Relaxed crystal structures

Na4P2Se6 (C2/m), relaxed in r2SCAN+rVV10:
{"group": "C2/m", "cell": {"a": 6.981, "b": 11.715, "c": 7.751, "beta": 106.3}, "sites": [["Na", "4g", 0, 0.6619, 0], ["Na", "4h", 0, 0.8197, 0.5], ["P", "4i", 0.0508, 0, 0.1544], ["Se", "4i", 0.7812, 0, 0.2468], ["Se", "8j", 0.2265, 0.1556, 0.2308]]}

Na4P2Se6 (P-1), relaxed in r2SCAN+rVV10:
{"group": "P-1", "cell": {"a": 6.738, "b": 6.87, "c": 7.753, "alpha": 97.52, "beta": 99.18, "gamma": 118.62}, "sites": [["Na", "2i", 0.3243, 0.6501, -0.0299], ["Na", "2i", 0.165, 0.8076, 0.5015], ["P", "2i", 0.0548, 0.0483, 0.1545], ["Se", "2i", 0.7686, 0.7913, 0.2448], ["Se", "2i", 0.1137, 0.3927, 0.2363], ["Se", "2i", 0.3734, 0.0329, 0.2269]]}

Li4P2Se6 (C2/m), relaxed in r2SCAN+rVV10:
{"group": "C2/m", "cell": {"a": 6.506, "b": 11.213, "c": 7.221, "beta": 105.12}, "sites": [["Li", "4g", 0, 0.67, 0], ["Li", "4h", 0, 0.8378, 0.5], ["P", "4i", 0.051, 0, 0.161], ["Se", "4i", 0.7583, 0, 0.257], ["Se", "8j", 0.233, 0.1643, 0.238]]}

Na4P2Se6 (P1), relaxed in r2SCAN+rVV10:
{"group": "P1", "cell": {"a": 6.919, "b": 6.806, "c": 7.819, "alpha": 98.59, "beta": 98.4, "gamma": 120.1}, "sites": [["Na", "1a", 0.328, 0.655, 0.98], ["Na", "1a", 0.6687, 0.3264, 0.0295], ["Na", "1a", 0.1343, 0.7879, 0.4991], ["Na", "1a", 0.4832, 0.484, 0.5105], ["P", "1a", 0.0421, 0.0395, 0.1584], ["P", "1a", 0.9461, 0.9388, 0.8513], ["Se", "1a", 0.7537, 0.7752, 0.2395], ["Se", "1a", 0.2436, 0.2026, 0.7761], ["Se", "1a", 0.0993, 0.392, 0.2311], ["Se", "1a", 0.8927, 0.588, 0.7667], ["Se", "1a", 0.3633, 0.048, 0.2491], ["Se", "1a", 0.6313, 0.9393, 0.765]]}

Na4P2Se6 (C2/m), relaxed in r2SCAN+rVV10:
{"group": "C2/m", "cell": {"a": 7.928, "b": 11.913, "c": 6.784, "beta": 108.71}, "sites": [["Na", "4g", 0, 0.6737, 0], ["Na", "4h", 0, 0.8376, 0.5], ["P", "4i", 0.153, 0, 0.0623], ["Se", "4i", 0.7609, 0, 0.2146], ["Se", "8j", 0.2345, 0.1523, 0.248]]}

Na4P2Se6 (P21/c), relaxed in r2SCAN+rVV10:
{"group": "P2_1/c", "cell": {"a": 7.129, "b": 12.84, "c": 7.272, "beta": 110.18}, "sites": [["Na", "4e", 0.0145, 0.3378, -0.0384], ["Na", "4e", 0.5383, 0.1539, -0.0131], ["P", "4e", 0.0554, 0.07, 0.9355], ["Se", "4e", 0.7854, 0.1494, 0.7467], ["Se", "4e", 0.2451, 0.1598, 0.187], ["Se", "4e", 0.2287, 0.0092, 0.7622]]}

Na4P2Se6 (P-1), relaxed in r2SCAN+rVV10:
{"group": "P-1", "cell": {"a": 7.71, "b": 7.097, "c": 7.148, "alpha": 95.07, "beta": 104.38, "gamma": 121.41}, "sites": [["Na", "2i", 0.6777, 0.3529, -0.0043], ["Na", "2i", 0.8459, 0.1533, 0.5145], ["P", "2i", 0.8782, 0.0174, 0.051], ["Se", "2i", 0.6173, 0.9319, 0.7772], ["Se", "2i", 0.0648, 0.3686, 0.2384], ["Se", "2i", 0.757, 0.7699, 0.2267]]}
